Relaxed structures from a DFT study of the etch step NF3(g) → F (on 3 Ag) + NF2 (near the surface, with no covalent bond to it) (NF3 breaking its N-F bond) on bare Ag(111)

They can include metastable forms and reference structures, such as a clean host or a free molecule. Learned potentials proposed many of the starting structures, and made any amorphous part.

A slab (Ag64), relaxed in r2SCAN+rVV10 with the first 32 atoms held:
64
Lattice="11.5303 0 0 -5.7651 9.9855 0 0 0 27.5" pbc="T T F"
Ag 0 1.664 6
Ag 2.883 1.664 6
Ag 5.765 1.664 6
Ag 8.648 1.664 6
Ag -1.441 4.161 6
Ag 1.441 4.161 6
Ag 4.324 4.161 6
Ag 7.206 4.161 6
Ag -2.883 6.657 6
Ag 0 6.657 6
Ag 2.883 6.657 6
Ag 5.765 6.657 6
Ag -4.324 9.153 6
Ag -1.441 9.153 6
Ag 1.441 9.153 6
Ag 4.324 9.153 6
Ag 1.441 0.832 8.354
Ag 4.324 0.832 8.354
Ag 7.206 0.832 8.354
Ag 10.089 0.832 8.354
Ag 0 3.329 8.354
Ag 2.883 3.329 8.354
Ag 5.765 3.329 8.354
Ag 8.648 3.329 8.354
Ag -1.441 5.825 8.354
Ag 1.441 5.825 8.354
Ag 4.324 5.825 8.354
Ag 7.206 5.825 8.354
Ag -2.883 8.321 8.354
Ag 0 8.321 8.354
Ag 2.883 8.321 8.354
Ag 5.765 8.321 8.354
Ag 2.874 0.005 10.695
Ag 5.756 0.004 10.695
Ag 8.639 0.004 10.695
Ag 11.521 0.006 10.695
Ag 1.433 2.502 10.695
Ag 4.315 2.501 10.695
Ag 7.196 2.501 10.696
Ag 10.078 2.501 10.695
Ag -0.008 4.996 10.696
Ag 2.874 4.998 10.695
Ag 5.756 4.999 10.695
Ag 8.638 4.999 10.696
Ag -1.45 7.494 10.695
Ag 1.433 7.493 10.695
Ag 4.316 7.495 10.695
Ag 7.198 7.494 10.694
Ag -0.011 1.67 13.041
Ag 2.872 1.669 13.041
Ag 5.754 1.669 13.041
Ag 8.637 1.668 13.043
Ag -1.452 4.165 13.043
Ag 1.432 4.167 13.042
Ag 4.314 4.167 13.04
Ag 7.196 4.165 13.042
Ag -2.894 6.662 13.041
Ag -0.01 6.663 13.042
Ag 2.874 6.664 13.039
Ag 5.756 6.663 13.039
Ag -4.335 9.158 13.041
Ag -1.452 9.158 13.04
Ag 1.43 9.159 13.041
Ag 4.313 9.159 13.04

A slab (Ag64F3N, net moment 1 μB), relaxed in r2SCAN+rVV10 with the first 32 atoms held:
68
Lattice="11.5303 0 0 -5.7651 9.9855 0 0 0 27.5" pbc="T T F"
Ag 0 1.664 6
Ag 2.883 1.664 6
Ag 5.765 1.664 6
Ag 8.648 1.664 6
Ag -1.441 4.161 6
Ag 1.441 4.161 6
Ag 4.324 4.161 6
Ag 7.206 4.161 6
Ag -2.883 6.657 6
Ag 0 6.657 6
Ag 2.883 6.657 6
Ag 5.765 6.657 6
Ag -4.324 9.153 6
Ag -1.441 9.153 6
Ag 1.441 9.153 6
Ag 4.324 9.153 6
Ag 1.441 0.832 8.354
Ag 4.324 0.832 8.354
Ag 7.206 0.832 8.354
Ag 10.089 0.832 8.354
Ag 0 3.329 8.354
Ag 2.883 3.329 8.354
Ag 5.765 3.329 8.354
Ag 8.648 3.329 8.354
Ag -1.441 5.825 8.354
Ag 1.441 5.825 8.354
Ag 4.324 5.825 8.354
Ag 7.206 5.825 8.354
Ag -2.883 8.321 8.354
Ag 0 8.321 8.354
Ag 2.883 8.321 8.354
Ag 5.765 8.321 8.354
Ag -0.003 0.006 10.682
Ag 1.434 2.495 10.682
Ag 4.317 2.499 10.69
Ag 7.204 2.499 10.691
Ag 10.087 2.496 10.683
Ag -0.004 5.007 10.705
Ag 2.876 4.993 10.691
Ag 5.759 4.996 10.695
Ag 8.643 4.993 10.691
Ag -1.442 7.497 10.712
Ag 1.43 7.496 10.714
Ag 4.321 7.494 10.69
Ag 7.2 7.494 10.69
Ag -2.875 9.982 10.708
Ag -0.006 9.98 10.714
Ag 2.867 9.98 10.707
Ag -0.004 1.667 13.037
Ag 2.866 1.684 13.039
Ag 5.758 1.695 13.021
Ag 8.654 1.685 13.035
Ag -1.459 4.144 13.033
Ag 1.445 4.142 13.032
Ag 4.32 4.164 13.046
Ag 7.197 4.165 13.043
Ag -2.915 6.647 13.021
Ag -0.012 6.57 13.046
Ag 2.902 6.645 13.018
Ag 5.76 6.658 13.045
Ag -4.35 9.158 13.039
Ag 4.342 9.158 13.035
Ag -1.524 9.201 13.062
Ag 1.516 9.204 13.055
F 0.007 8.321 14.547
F 2.371 7.155 15.954
F 0.654 5.898 16.053
N 1.214 6.979 16.655

A slab (Ag64F3N), relaxed in r2SCAN+rVV10 with the first 32 atoms held:
68
Lattice="11.5303 0 0 -5.7651 9.9855 0 0 0 27.5" pbc="T T F"
Ag 0 1.664 6
Ag 2.883 1.664 6
Ag 5.765 1.664 6
Ag 8.648 1.664 6
Ag -1.441 4.161 6
Ag 1.441 4.161 6
Ag 4.324 4.161 6
Ag 7.206 4.161 6
Ag -2.883 6.657 6
Ag 0 6.657 6
Ag 2.883 6.657 6
Ag 5.765 6.657 6
Ag -4.324 9.153 6
Ag -1.441 9.153 6
Ag 1.441 9.153 6
Ag 4.324 9.153 6
Ag 1.441 0.832 8.354
Ag 4.324 0.832 8.354
Ag 7.206 0.832 8.354
Ag 10.089 0.832 8.354
Ag 0 3.329 8.354
Ag 2.883 3.329 8.354
Ag 5.765 3.329 8.354
Ag 8.648 3.329 8.354
Ag -1.441 5.825 8.354
Ag 1.441 5.825 8.354
Ag 4.324 5.825 8.354
Ag 7.206 5.825 8.354
Ag -2.883 8.321 8.354
Ag 0 8.321 8.354
Ag 2.883 8.321 8.354
Ag 5.765 8.321 8.354
Ag 2.874 0.005 10.697
Ag 5.758 0.005 10.697
Ag 8.641 0.005 10.695
Ag 11.521 0.005 10.694
Ag 1.432 2.502 10.694
Ag 4.316 2.502 10.695
Ag 7.2 2.501 10.695
Ag 10.081 2.5 10.697
Ag -0.008 4.996 10.695
Ag 2.874 4.997 10.697
Ag 5.757 4.997 10.697
Ag 8.64 4.995 10.694
Ag -1.449 7.494 10.698
Ag 1.434 7.493 10.696
Ag 4.315 7.493 10.697
Ag 7.198 7.493 10.695
Ag -0.01 1.669 13.043
Ag 2.871 1.674 13.038
Ag 5.757 1.673 13.04
Ag 8.638 1.669 13.043
Ag -1.451 4.165 13.043
Ag 1.431 4.166 13.044
Ag 4.314 4.166 13.044
Ag 7.196 4.165 13.043
Ag -2.895 6.658 13.036
Ag -0.008 6.659 13.041
Ag 2.873 6.662 13.044
Ag 5.754 6.662 13.044
Ag -4.338 9.158 13.038
Ag -1.45 9.16 13.033
Ag 1.436 9.158 13.039
Ag 4.314 9.158 13.044
N -1.554 9.073 15.912
F -2.815 8.839 16.42
F -0.817 8.061 16.493
F 4.614 0.189 16.638

A slab (Ag64F3N), relaxed in r2SCAN+rVV10 with the first 32 atoms held:
68
Lattice="11.5303 0 0 -5.7651 9.9855 0 0 0 27.5" pbc="T T F"
Ag 0 1.664 6
Ag 2.883 1.664 6
Ag 5.765 1.664 6
Ag 8.648 1.664 6
Ag -1.441 4.161 6
Ag 1.441 4.161 6
Ag 4.324 4.161 6
Ag 7.206 4.161 6
Ag -2.883 6.657 6
Ag 0 6.657 6
Ag 2.883 6.657 6
Ag 5.765 6.657 6
Ag -4.324 9.153 6
Ag -1.441 9.153 6
Ag 1.441 9.153 6
Ag 4.324 9.153 6
Ag 1.441 0.832 8.354
Ag 4.324 0.832 8.354
Ag 7.206 0.832 8.354
Ag 10.089 0.832 8.354
Ag 0 3.329 8.354
Ag 2.883 3.329 8.354
Ag 5.765 3.329 8.354
Ag 8.648 3.329 8.354
Ag -1.441 5.825 8.354
Ag 1.441 5.825 8.354
Ag 4.324 5.825 8.354
Ag 7.206 5.825 8.354
Ag -2.883 8.321 8.354
Ag 0 8.321 8.354
Ag 2.883 8.321 8.354
Ag 5.765 8.321 8.354
Ag 2.874 0.005 10.695
Ag 5.758 0.005 10.696
Ag 8.64 0.004 10.697
Ag 11.523 0.004 10.696
Ag 1.433 2.501 10.697
Ag 4.316 2.501 10.696
Ag 7.199 2.501 10.697
Ag 10.082 2.5 10.696
Ag -0.007 4.997 10.695
Ag 2.875 4.997 10.696
Ag 5.757 4.997 10.696
Ag 8.64 4.997 10.696
Ag -1.449 7.494 10.694
Ag 1.434 7.494 10.696
Ag 4.316 7.493 10.697
Ag 7.198 7.493 10.696
Ag -0.009 1.669 13.042
Ag 2.873 1.669 13.043
Ag 5.756 1.669 13.042
Ag 8.638 1.67 13.042
Ag -1.45 4.167 13.039
Ag 1.432 4.166 13.043
Ag 4.314 4.166 13.043
Ag 7.197 4.166 13.043
Ag -2.892 6.663 13.039
Ag -0.01 6.662 13.037
Ag 2.873 6.662 13.043
Ag 5.755 6.662 13.043
Ag -4.333 9.159 13.043
Ag -1.451 9.159 13.038
Ag 1.432 9.158 13.043
Ag 4.314 9.158 13.043
F -1.443 8.492 18.802
F -2.109 6.458 18.888
F -0.013 6.899 18.874
N -1.19 7.31 19.47

A slab (Ag64F3N), relaxed in r2SCAN+rVV10 with the first 32 atoms held:
68
Lattice="11.5303 0 0 -5.7651 9.9855 0 0 0 27.5" pbc="T T F"
Ag 0 1.664 6
Ag 2.883 1.664 6
Ag 5.765 1.664 6
Ag 8.648 1.664 6
Ag -1.441 4.161 6
Ag 1.441 4.161 6
Ag 4.324 4.161 6
Ag 7.206 4.161 6
Ag -2.883 6.657 6
Ag 0 6.657 6
Ag 2.883 6.657 6
Ag 5.765 6.657 6
Ag -4.324 9.153 6
Ag -1.441 9.153 6
Ag 1.441 9.153 6
Ag 4.324 9.153 6
Ag 1.441 0.832 8.354
Ag 4.324 0.832 8.354
Ag 7.206 0.832 8.354
Ag 10.089 0.832 8.354
Ag 0 3.329 8.354
Ag 2.883 3.329 8.354
Ag 5.765 3.329 8.354
Ag 8.648 3.329 8.354
Ag -1.441 5.825 8.354
Ag 1.441 5.825 8.354
Ag 4.324 5.825 8.354
Ag 7.206 5.825 8.354
Ag -2.883 8.321 8.354
Ag 0 8.321 8.354
Ag 2.883 8.321 8.354
Ag 5.765 8.321 8.354
Ag 2.873 0.005 10.695
Ag 5.757 0.005 10.695
Ag 8.642 0.005 10.695
Ag 11.523 0.005 10.696
Ag 1.433 2.501 10.696
Ag 4.316 2.501 10.696
Ag 7.199 2.501 10.696
Ag 10.081 2.501 10.696
Ag -0.008 4.995 10.695
Ag 2.875 4.997 10.696
Ag 5.757 4.997 10.697
Ag 8.64 4.997 10.696
Ag -1.449 7.493 10.696
Ag 1.434 7.493 10.696
Ag 4.317 7.494 10.696
Ag 7.198 7.494 10.696
Ag -0.009 1.669 13.043
Ag 2.873 1.67 13.043
Ag 5.756 1.671 13.041
Ag 8.639 1.669 13.043
Ag -1.451 4.165 13.043
Ag 1.432 4.165 13.044
Ag 4.315 4.166 13.044
Ag 7.197 4.166 13.044
Ag -2.893 6.661 13.041
Ag -0.009 6.659 13.035
Ag 2.875 6.661 13.042
Ag 5.756 6.662 13.044
Ag -4.334 9.159 13.043
Ag -1.453 9.16 13.034
Ag 1.435 9.16 13.034
Ag 4.315 9.159 13.043
F -0.062 7.106 16.228
F 1.065 8.931 16.228
F -1.08 8.994 16.202
N -0.033 8.348 16.835
